Relaxed structures from a DFT study of Br2 adsorbed on fluorinated monoclinic HfO2(-111), with 18.3 F per nm²

They can include metastable forms and reference structures, such as a clean host or a free molecule. Learned potentials proposed many of the starting structures, and made any amorphous part.

A slab (Br2F48Hf36O48), relaxed in r2SCAN+rVV10 with the first 48 atoms held:
134
Lattice="11.8704 0 0 -4.9449 11.0328 0 0 0 28" pbc="T T F"
F 9.338 1.95 5.002
F 3.736 5.632 5
F -1.868 9.308 5
F 6.496 1.331 5.55
F 0.893 5.012 5.549
F 7.156 8.689 5.55
F 2.478 2.905 5.79
F 8.741 6.584 5.793
F 3.136 10.257 5.793
F -0.059 2.375 5.91
F 6.208 6.051 5.912
F 0.603 9.726 5.913
F 7.902 3.656 6.112
F 2.297 7.333 6.113
F -3.308 11.009 6.113
F 10.588 0.273 6.436
F 4.982 3.952 6.436
F -0.624 7.63 6.437
O 4.238 0.622 6.831
Hf 9.644 2.478 6.787
O -1.368 4.301 6.831
Hf 4.039 6.155 6.787
O 4.898 7.978 6.832
Hf -1.566 9.832 6.787
Hf 6.326 0.195 7.047
Hf 0.721 3.875 7.045
Hf 6.986 7.552 7.046
Hf 3.796 2.488 7.232
Hf -1.809 6.166 7.234
Hf 4.457 9.844 7.234
F 8.348 0.873 7.5
F 2.743 4.551 7.499
F -2.862 8.229 7.502
Hf 0.484 0.349 7.714
Hf 6.749 4.027 7.713
Hf 1.143 7.705 7.713
F 1.806 2.053 7.871
O 5.873 2.157 7.941
F 8.072 5.729 7.873
O 0.267 5.835 7.941
F 2.467 9.407 7.875
O 6.533 9.512 7.942
O -0.677 2.062 8.205
O 5.588 5.74 8.205
O -0.017 9.419 8.206
O 8.494 3.226 8.455
O 2.889 6.904 8.455
O -2.716 10.583 8.455
O 3.811 2.916 9.168
O -1.793 6.59 9.179
O 4.473 10.267 9.171
O 6.599 0.2 9.475
O 0.994 3.884 9.48
O 7.268 7.56 9.49
O 0.213 0.247 9.817
O 6.476 3.93 9.815
O 0.87 7.606 9.817
Hf 5.503 1.972 10.086
Hf -0.103 5.652 10.099
Hf 6.162 9.328 10.092
O 4.208 0.42 10.262
Hf -0.293 2.312 10.295
O -1.395 4.097 10.275
Hf 5.976 5.99 10.298
O 4.871 7.775 10.265
Hf 0.368 9.667 10.298
O 9.63 1.682 10.529
Hf 8.528 3.466 10.512
O 4.029 5.363 10.537
Hf 2.925 7.149 10.514
O -1.579 9.039 10.539
Hf -2.678 10.828 10.508
Hf 8.343 0.131 10.714
Hf 2.741 3.81 10.711
Hf -2.859 7.479 10.73
O 1.76 1.854 10.981
O 8.032 5.523 10.989
O 2.422 9.207 10.985
O 7.239 1.9 11.326
O 1.643 5.582 11.332
O -3.962 9.256 11.35
O 4.431 2.859 11.634
O 5.092 10.22 11.637
O -1.176 6.535 11.666
O -0.269 2.546 12.348
O 6.012 6.242 12.349
O 0.408 9.938 12.347
O 2.637 0.049 12.604
O 8.896 3.693 12.605
O 3.308 7.407 12.609
O 2.371 3.619 12.848
F 0.167 0.056 12.934
F 6.427 3.732 12.935
O -3.24 7.289 12.873
F 0.827 7.429 12.914
O 3.029 10.984 12.853
Hf 1.487 1.767 13.079
Hf 7.756 5.428 13.081
Hf 2.151 9.122 13.082
F 5.496 1.226 13.319
F -0.088 4.873 13.305
F 6.153 8.588 13.317
Hf 4.442 3.281 13.573
Hf -1.142 6.963 13.613
Hf 5.1 10.646 13.579
Hf -3.675 9.277 13.694
Hf 7.526 1.912 13.754
Hf 1.934 5.58 13.754
O 4.028 5.156 13.941
O -1.597 8.845 13.891
O 9.61 1.481 13.976
Hf -1.408 3.305 14.035
Hf 4.864 6.987 14.04
Hf -0.748 10.667 14.035
F -2.329 5.452 14.329
F 3.25 1.817 14.374
F 3.903 9.189 14.38
F 0.343 2.133 14.689
F 6.618 5.811 14.692
F 0.983 9.46 14.687
F 8.311 3.392 14.915
F 2.759 7.048 14.919
F -2.882 10.72 14.904
F 5.769 2.876 15.016
F 0.289 6.498 14.963
F 6.414 10.259 15.02
F 7.351 0.758 15.243
F 1.817 4.408 15.239
F 7.981 8.164 15.229
F 4.512 0.135 15.825
F -1.083 3.836 15.819
F 5.194 7.518 15.82
Br -1.955 7.424 16.9
Br -0.149 6.68 18.1

A slab (Br2F48Hf36O48), relaxed in r2SCAN+rVV10 with the first 48 atoms held:
134
Lattice="11.8704 0 0 -4.9449 11.0328 0 0 0 28" pbc="T T F"
F 9.338 1.95 5.002
F 3.736 5.632 5
F -1.868 9.308 5
F 6.496 1.331 5.55
F 0.893 5.012 5.549
F 7.156 8.689 5.55
F 2.478 2.905 5.79
F 8.741 6.584 5.793
F 3.136 10.257 5.793
F -0.059 2.375 5.91
F 6.208 6.051 5.912
F 0.603 9.726 5.913
F 7.902 3.656 6.112
F 2.297 7.333 6.113
F -3.308 11.009 6.113
F 10.588 0.273 6.436
F 4.982 3.952 6.436
F -0.624 7.63 6.437
O 4.238 0.622 6.831
Hf 9.644 2.478 6.787
O -1.368 4.301 6.831
Hf 4.039 6.155 6.787
O 4.898 7.978 6.832
Hf -1.566 9.832 6.787
Hf 6.326 0.195 7.047
Hf 0.721 3.875 7.045
Hf 6.986 7.552 7.046
Hf 3.796 2.488 7.232
Hf -1.809 6.166 7.234
Hf 4.457 9.844 7.234
F 8.348 0.873 7.5
F 2.743 4.551 7.499
F -2.862 8.229 7.502
Hf 0.484 0.349 7.714
Hf 6.749 4.027 7.713
Hf 1.143 7.705 7.713
F 1.806 2.053 7.871
O 5.873 2.157 7.941
F 8.072 5.729 7.873
O 0.267 5.835 7.941
F 2.467 9.407 7.875
O 6.533 9.512 7.942
O -0.677 2.062 8.205
O 5.588 5.74 8.205
O -0.017 9.419 8.206
O 8.494 3.226 8.455
O 2.889 6.904 8.455
O -2.716 10.583 8.455
O 3.811 2.911 9.171
O -1.794 6.593 9.17
O 4.471 10.269 9.174
O 6.604 0.202 9.485
O 0.996 3.878 9.476
O 7.259 7.558 9.477
O 0.211 0.252 9.816
O 6.477 3.927 9.816
O 0.871 7.606 9.815
Hf 5.505 1.972 10.09
Hf -0.103 5.649 10.088
Hf 6.164 9.327 10.09
O 4.212 0.42 10.27
Hf -0.293 2.311 10.297
O -1.396 4.096 10.261
Hf 5.972 5.988 10.295
O 4.87 7.774 10.273
Hf 0.369 9.666 10.3
O 9.632 1.683 10.538
Hf 8.531 3.47 10.513
O 4.024 5.36 10.53
Hf 2.923 7.145 10.511
O -1.578 9.04 10.537
Hf -2.68 10.826 10.514
Hf 8.344 0.128 10.723
Hf 2.737 3.808 10.714
Hf -2.867 7.488 10.714
O 1.761 1.852 10.989
O 8.023 5.532 10.983
O 2.423 9.202 10.991
O 7.247 1.901 11.34
O 1.635 5.578 11.329
O -3.966 9.26 11.33
O 4.435 2.867 11.638
O -1.177 6.538 11.637
O 5.091 10.214 11.646
O -0.258 2.568 12.351
O 5.996 6.221 12.351
O 0.399 9.906 12.354
O 2.651 0.051 12.607
O 8.928 3.744 12.602
O 3.302 7.383 12.606
F 0.169 0.063 12.924
O 2.37 3.624 12.856
F 6.444 3.725 12.944
O -3.24 7.301 12.852
F 0.824 7.403 12.936
O 3.023 10.963 12.864
Hf 1.492 1.762 13.086
Hf 7.756 5.441 13.081
Hf 2.148 9.103 13.088
F 5.493 1.218 13.312
F -0.113 4.898 13.319
F 6.165 8.558 13.311
Hf 4.448 3.287 13.575
Hf -1.166 6.96 13.575
Hf 5.111 10.634 13.58
Hf 7.521 1.892 13.757
Hf 1.915 5.581 13.757
Hf -3.686 9.258 13.764
O 9.609 1.476 13.916
Hf -1.412 3.3 14.033
O 4.003 5.154 13.977
Hf 4.854 6.977 14.034
O -1.597 8.831 13.963
Hf -0.748 10.656 14.037
F 3.25 1.834 14.378
F -2.364 5.511 14.384
F 3.928 9.153 14.355
F 0.333 2.127 14.69
F 6.607 5.809 14.69
F 1 9.476 14.694
F 8.335 3.37 14.907
F 2.697 7.073 14.906
F -2.878 10.742 14.911
F 5.775 2.868 15.015
F 0.163 6.549 15.015
F 6.487 10.204 14.986
F 7.344 0.752 15.248
F 1.749 4.437 15.252
F 8.035 8.101 15.252
F 4.519 0.157 15.818
F -1.075 3.867 15.814
F 5.149 7.478 15.833
Br 10.033 1.436 17.362
Br 4.416 10.282 17.526
